Relaxed structures from a DFT study of SiF3 adsorbed on Si-terminated tetragonal MoSi2(112)

They can include metastable forms and reference structures, such as a clean host or a free molecule. Learned potentials proposed many of the starting structures, and made any amorphous part.

A slab (F3Mo24Si61), relaxed in rev-vdW-DF2 with the first 48 atoms held:
88
Lattice="12.8556 0 0 -3.222 9.6417 0 0 0 25" pbc="T T F"
Si 3.178 3.18 6
Si 9.606 3.18 6
Si -0.039 6.394 6
Si 6.389 6.394 6
Si 3.172 9.608 6
Si 9.6 9.608 6
Si 5.609 2.397 6.673
Si 12.036 2.397 6.673
Si 2.392 5.611 6.673
Si 8.82 5.611 6.673
Si -0.825 8.825 6.673
Si 5.603 8.825 6.673
Mo 1.581 1.583 7.321
Mo 8.009 1.583 7.321
Mo 4.793 4.797 7.321
Mo 11.22 4.797 7.321
Mo 1.576 8.011 7.321
Mo 8.004 8.011 7.321
Si 3.982 0.769 7.968
Si 10.41 0.769 7.968
Si 0.765 3.983 7.968
Si 7.193 3.983 7.968
Si 3.977 7.197 7.968
Si 10.404 7.197 7.968
Si 3.196 3.199 8.641
Si 9.624 3.199 8.641
Si -0.02 6.413 8.641
Si 6.407 6.413 8.641
Si 3.191 9.627 8.641
Si 9.619 9.627 8.641
Mo 5.597 2.385 9.289
Mo 12.024 2.385 9.289
Mo 2.38 5.599 9.289
Mo 8.808 5.599 9.289
Mo -0.836 8.813 9.289
Mo 5.591 8.813 9.289
Si 1.57 1.571 9.937
Si 7.997 1.571 9.937
Si 4.781 4.785 9.937
Si 11.209 4.785 9.937
Si 1.564 7.999 9.937
Si 7.992 7.999 9.937
Si 4 0.787 10.609
Si 10.428 0.787 10.609
Si 0.784 4.001 10.609
Si 7.212 4.001 10.609
Si 3.995 7.215 10.609
Si 10.423 7.215 10.609
Mo 3.198 3.187 11.257
Mo 9.618 3.19 11.265
Mo -0.031 6.408 11.261
Mo 6.402 6.404 11.262
Mo 3.182 9.617 11.264
Mo 9.614 9.62 11.266
Si 5.604 2.405 11.846
Si 2.396 5.616 11.843
Si 8.82 5.617 11.846
Si -0.829 8.832 11.846
Si 5.599 8.831 11.847
Si 12.04 2.4 11.858
Si 1.585 1.586 12.741
Si 8.019 1.569 12.729
Si 4.802 4.783 12.732
Si 11.24 4.778 12.736
Si 1.584 7.994 12.722
Si 8.015 7.996 12.726
Mo 0.806 4.012 13.143
Mo 4.018 0.804 13.169
Mo 10.443 0.801 13.162
Mo 7.238 4.019 13.168
Mo -2.41 7.237 13.176
Mo 4.017 7.233 13.173
Si 3.213 3.146 13.862
Si 9.663 3.131 13.863
Si 0.001 6.341 13.866
Si 6.429 6.356 13.861
Si 3.209 9.569 13.864
Si 9.616 9.59 13.857
Si 5.831 2.291 14.313
Si 2.563 5.516 14.305
Si 9.045 5.502 14.312
Si -0.602 8.713 14.311
Si 5.837 8.722 14.314
Si -0.6 2.28 14.441
Si -0.661 2.389 16.772
F 11.382 3.672 17.277
F 0.811 2.516 17.384
F 11.522 1.119 17.471

A slab (F3Mo24Si61), relaxed in rev-vdW-DF2 with the first 48 atoms held:
88
Lattice="12.8556 0 0 -3.222 9.6417 0 0 0 25" pbc="T T F"
Si 3.178 3.18 6
Si 9.606 3.18 6
Si -0.039 6.394 6
Si 6.389 6.394 6
Si 3.172 9.608 6
Si 9.6 9.608 6
Si 5.609 2.397 6.673
Si 12.036 2.397 6.673
Si 2.392 5.611 6.673
Si 8.82 5.611 6.673
Si -0.825 8.825 6.673
Si 5.603 8.825 6.673
Mo 1.581 1.583 7.321
Mo 8.009 1.583 7.321
Mo 4.793 4.797 7.321
Mo 11.22 4.797 7.321
Mo 1.576 8.011 7.321
Mo 8.004 8.011 7.321
Si 3.982 0.769 7.968
Si 10.41 0.769 7.968
Si 0.765 3.983 7.968
Si 7.193 3.983 7.968
Si 3.977 7.197 7.968
Si 10.404 7.197 7.968
Si 3.196 3.199 8.641
Si 9.624 3.199 8.641
Si -0.02 6.413 8.641
Si 6.407 6.413 8.641
Si 3.191 9.627 8.641
Si 9.619 9.627 8.641
Mo 5.597 2.385 9.289
Mo 12.024 2.385 9.289
Mo 2.38 5.599 9.289
Mo 8.808 5.599 9.289
Mo -0.836 8.813 9.289
Mo 5.591 8.813 9.289
Si 1.57 1.571 9.937
Si 7.997 1.571 9.937
Si 4.781 4.785 9.937
Si 11.209 4.785 9.937
Si 1.564 7.999 9.937
Si 7.992 7.999 9.937
Si 4 0.787 10.609
Si 10.428 0.787 10.609
Si 0.784 4.001 10.609
Si 7.212 4.001 10.609
Si 3.995 7.215 10.609
Si 10.423 7.215 10.609
Mo 3.186 3.194 11.261
Mo 9.618 3.19 11.262
Mo -0.025 6.406 11.267
Mo 6.398 6.403 11.264
Mo 3.192 9.614 11.257
Mo 9.613 9.618 11.265
Si 5.613 2.402 11.843
Si 12.036 2.404 11.846
Si 2.388 5.618 11.846
Si 8.815 5.617 11.847
Si 5.599 8.833 11.846
Si -0.821 8.828 11.857
Si 1.601 1.564 12.737
Si 8.019 1.569 12.732
Si 4.801 4.78 12.722
Si 11.231 4.782 12.726
Si 1.579 8.014 12.741
Si 8.013 7.997 12.729
Mo 4.023 0.798 13.143
Mo 10.454 0.806 13.168
Mo 0.806 4.024 13.176
Mo 7.233 4.019 13.173
Mo 4.013 7.232 13.169
Mo 10.438 7.229 13.162
Si 3.218 3.127 13.866
Si 9.646 3.142 13.861
Si -0.023 6.376 13.857
Si 6.426 6.355 13.864
Si 3.207 9.574 13.861
Si 9.658 9.559 13.863
Si -0.594 2.288 14.312
Si 5.779 2.302 14.305
Si 2.614 5.499 14.311
Si 9.053 5.509 14.314
Si 5.825 8.719 14.313
Si -0.605 8.708 14.441
Si -0.674 8.82 16.771
F 1.725 0.457 17.27
F 0.795 8.957 17.389
F -1.341 7.548 17.471

A slab (F3Mo24Si61), relaxed in rev-vdW-DF2 with the first 48 atoms held:
88
Lattice="12.8556 0 0 -3.222 9.6417 0 0 0 25" pbc="T T F"
Si 3.178 3.18 6
Si 9.606 3.18 6
Si -0.039 6.394 6
Si 6.389 6.394 6
Si 3.172 9.608 6
Si 9.6 9.608 6
Si 5.609 2.397 6.673
Si 12.036 2.397 6.673
Si 2.392 5.611 6.673
Si 8.82 5.611 6.673
Si -0.825 8.825 6.673
Si 5.603 8.825 6.673
Mo 1.581 1.583 7.321
Mo 8.009 1.583 7.321
Mo 4.793 4.797 7.321
Mo 11.22 4.797 7.321
Mo 1.576 8.011 7.321
Mo 8.004 8.011 7.321
Si 3.982 0.769 7.968
Si 10.41 0.769 7.968
Si 0.765 3.983 7.968
Si 7.193 3.983 7.968
Si 3.977 7.197 7.968
Si 10.404 7.197 7.968
Si 3.196 3.199 8.641
Si 9.624 3.199 8.641
Si -0.02 6.413 8.641
Si 6.407 6.413 8.641
Si 3.191 9.627 8.641
Si 9.619 9.627 8.641
Mo 5.597 2.385 9.289
Mo 12.024 2.385 9.289
Mo 2.38 5.599 9.289
Mo 8.808 5.599 9.289
Mo -0.836 8.813 9.289
Mo 5.591 8.813 9.289
Si 1.57 1.571 9.937
Si 7.997 1.571 9.937
Si 4.781 4.785 9.937
Si 11.209 4.785 9.937
Si 1.564 7.999 9.937
Si 7.992 7.999 9.937
Si 4 0.787 10.609
Si 10.428 0.787 10.609
Si 0.784 4.001 10.609
Si 7.212 4.001 10.609
Si 3.995 7.215 10.609
Si 10.423 7.215 10.609
Mo 3.198 3.187 11.256
Mo 9.618 3.19 11.265
Mo -0.031 6.408 11.261
Mo 6.402 6.404 11.262
Mo 3.182 9.617 11.264
Mo 9.614 9.62 11.266
Si 5.604 2.405 11.846
Si 2.397 5.616 11.843
Si 8.82 5.617 11.846
Si -0.829 8.832 11.845
Si 5.599 8.831 11.847
Si 12.04 2.4 11.857
Si 1.585 1.586 12.741
Si 8.019 1.569 12.729
Si 4.802 4.783 12.732
Si 11.24 4.778 12.737
Si 1.584 7.994 12.722
Si 8.015 7.996 12.726
Mo 0.806 4.012 13.143
Mo 4.018 0.804 13.169
Mo 10.443 0.801 13.162
Mo 7.238 4.02 13.168
Mo -2.41 7.237 13.176
Mo 4.017 7.233 13.173
Si 3.213 3.146 13.861
Si 9.663 3.132 13.863
Si 0.001 6.342 13.866
Si 6.429 6.357 13.861
Si 3.21 9.569 13.864
Si 9.616 9.59 13.857
Si 5.83 2.292 14.313
Si 2.562 5.517 14.305
Si 9.044 5.503 14.312
Si -0.604 8.713 14.311
Si 5.836 8.723 14.314
Si -0.6 2.281 14.44
Si -0.66 2.395 16.771
F 11.367 3.669 17.273
F 0.81 2.542 17.381
F 11.54 1.119 17.475

A slab (F3Mo24Si61), relaxed in rev-vdW-DF2 with the first 48 atoms held:
88
Lattice="12.8556 0 0 -3.222 9.6417 0 0 0 25" pbc="T T F"
Si 3.178 3.18 6
Si 9.606 3.18 6
Si -0.039 6.394 6
Si 6.389 6.394 6
Si 3.172 9.608 6
Si 9.6 9.608 6
Si 5.609 2.397 6.673
Si 12.036 2.397 6.673
Si 2.392 5.611 6.673
Si 8.82 5.611 6.673
Si -0.825 8.825 6.673
Si 5.603 8.825 6.673
Mo 1.581 1.583 7.321
Mo 8.009 1.583 7.321
Mo 4.793 4.797 7.321
Mo 11.22 4.797 7.321
Mo 1.576 8.011 7.321
Mo 8.004 8.011 7.321
Si 3.982 0.769 7.968
Si 10.41 0.769 7.968
Si 0.765 3.983 7.968
Si 7.193 3.983 7.968
Si 3.977 7.197 7.968
Si 10.404 7.197 7.968
Si 3.196 3.199 8.641
Si 9.624 3.199 8.641
Si -0.02 6.413 8.641
Si 6.407 6.413 8.641
Si 3.191 9.627 8.641
Si 9.619 9.627 8.641
Mo 5.597 2.385 9.289
Mo 12.024 2.385 9.289
Mo 2.38 5.599 9.289
Mo 8.808 5.599 9.289
Mo -0.836 8.813 9.289
Mo 5.591 8.813 9.289
Si 1.57 1.571 9.937
Si 7.997 1.571 9.937
Si 4.781 4.785 9.937
Si 11.209 4.785 9.937
Si 1.564 7.999 9.937
Si 7.992 7.999 9.937
Si 4 0.787 10.609
Si 10.428 0.787 10.609
Si 0.784 4.001 10.609
Si 7.212 4.001 10.609
Si 3.995 7.215 10.609
Si 10.423 7.215 10.609
Mo 3.19 3.19 11.262
Mo 9.613 3.194 11.261
Mo -0.03 6.403 11.264
Mo 6.402 6.406 11.267
Mo 3.185 9.618 11.265
Mo 9.62 9.614 11.257
Si 5.609 2.404 11.846
Si 12.041 2.402 11.843
Si 2.388 5.617 11.847
Si 8.816 5.618 11.846
Si -0.829 8.833 11.846
Si 5.607 8.828 11.858
Si 1.591 1.569 12.732
Si 8.029 1.564 12.736
Si 4.803 4.782 12.726
Si 11.229 4.78 12.722
Si 1.585 7.997 12.729
Si 8.007 8.014 12.74
Mo 10.45 0.798 13.143
Mo 4.026 0.806 13.168
Mo 0.805 4.019 13.173
Mo 7.234 4.024 13.176
Mo -2.415 7.232 13.169
Mo 4.01 7.229 13.162
Si 3.218 3.142 13.861
Si 9.645 3.127 13.866
Si -0.002 6.355 13.864
Si 6.404 6.376 13.857
Si 3.23 9.559 13.863
Si 9.635 9.574 13.861
Si -0.649 2.302 14.305
Si 5.834 2.288 14.312
Si 2.625 5.509 14.314
Si 9.042 5.499 14.311
Si -0.603 8.719 14.313
Si 5.823 8.707 14.441
Si 5.751 8.818 16.772
F 8.116 0.433 17.271
F 7.215 8.993 17.391
F 5.117 7.528 17.47

A slab (F3Mo24Si61), relaxed in rev-vdW-DF2 with the first 48 atoms held:
88
Lattice="12.8556 0 0 -3.222 9.6417 0 0 0 25" pbc="T T F"
Si 3.178 3.18 6
Si 9.606 3.18 6
Si -0.039 6.394 6
Si 6.389 6.394 6
Si 3.172 9.608 6
Si 9.6 9.608 6
Si 5.609 2.397 6.673
Si 12.036 2.397 6.673
Si 2.392 5.611 6.673
Si 8.82 5.611 6.673
Si -0.825 8.825 6.673
Si 5.603 8.825 6.673
Mo 1.581 1.583 7.321
Mo 8.009 1.583 7.321
Mo 4.793 4.797 7.321
Mo 11.22 4.797 7.321
Mo 1.576 8.011 7.321
Mo 8.004 8.011 7.321
Si 3.982 0.769 7.968
Si 10.41 0.769 7.968
Si 0.765 3.983 7.968
Si 7.193 3.983 7.968
Si 3.977 7.197 7.968
Si 10.404 7.197 7.968
Si 3.196 3.199 8.641
Si 9.624 3.199 8.641
Si -0.02 6.413 8.641
Si 6.407 6.413 8.641
Si 3.191 9.627 8.641
Si 9.619 9.627 8.641
Mo 5.597 2.385 9.289
Mo 12.024 2.385 9.289
Mo 2.38 5.599 9.289
Mo 8.808 5.599 9.289
Mo -0.836 8.813 9.289
Mo 5.591 8.813 9.289
Si 1.57 1.571 9.937
Si 7.997 1.571 9.937
Si 4.781 4.785 9.937
Si 11.209 4.785 9.937
Si 1.564 7.999 9.937
Si 7.992 7.999 9.937
Si 4 0.787 10.609
Si 10.428 0.787 10.609
Si 0.784 4.001 10.609
Si 7.212 4.001 10.609
Si 3.995 7.215 10.609
Si 10.423 7.215 10.609
Mo 3.195 3.169 11.271
Mo 9.613 3.183 11.261
Mo -0.027 6.409 11.275
Mo 6.4 6.4 11.267
Mo 3.167 9.621 11.302
Mo 9.608 9.615 11.259
Si 5.589 2.428 11.839
Si 8.822 5.619 11.846
Si -0.858 8.853 11.799
Si 12.038 2.4 11.853
Si 2.403 5.6 11.862
Si 5.604 8.819 11.86
Si 8.073 1.568 12.651
Si 4.816 4.776 12.74
Si 11.222 4.766 12.723
Si 1.614 7.974 12.689
Si 8.013 7.991 12.726
Si 1.579 1.56 12.756
Mo 10.455 0.81 13.173
Mo 0.81 4.012 13.162
Mo 7.258 4.032 13.163
Mo 4.028 7.223 13.174
Mo 10.434 7.227 13.162
Mo 4.031 0.823 13.301
Si 3.209 3.171 13.843
Si 9.661 3.144 13.869
Si 0.018 6.277 13.88
Si 6.435 6.342 13.874
Si 3.22 9.495 13.905
Si 9.639 9.57 13.866
Si -0.528 8.55 14.166
Si 6.115 2.179 14.26
Si -0.581 2.287 14.346
Si 9.062 5.5 14.324
Si 5.901 8.678 14.34
Si 2.651 5.488 14.37
Si 3.878 0.879 15.831
F 2.499 1.393 16.492
F 4.985 1.867 16.538
F 0.943 9.14 16.635
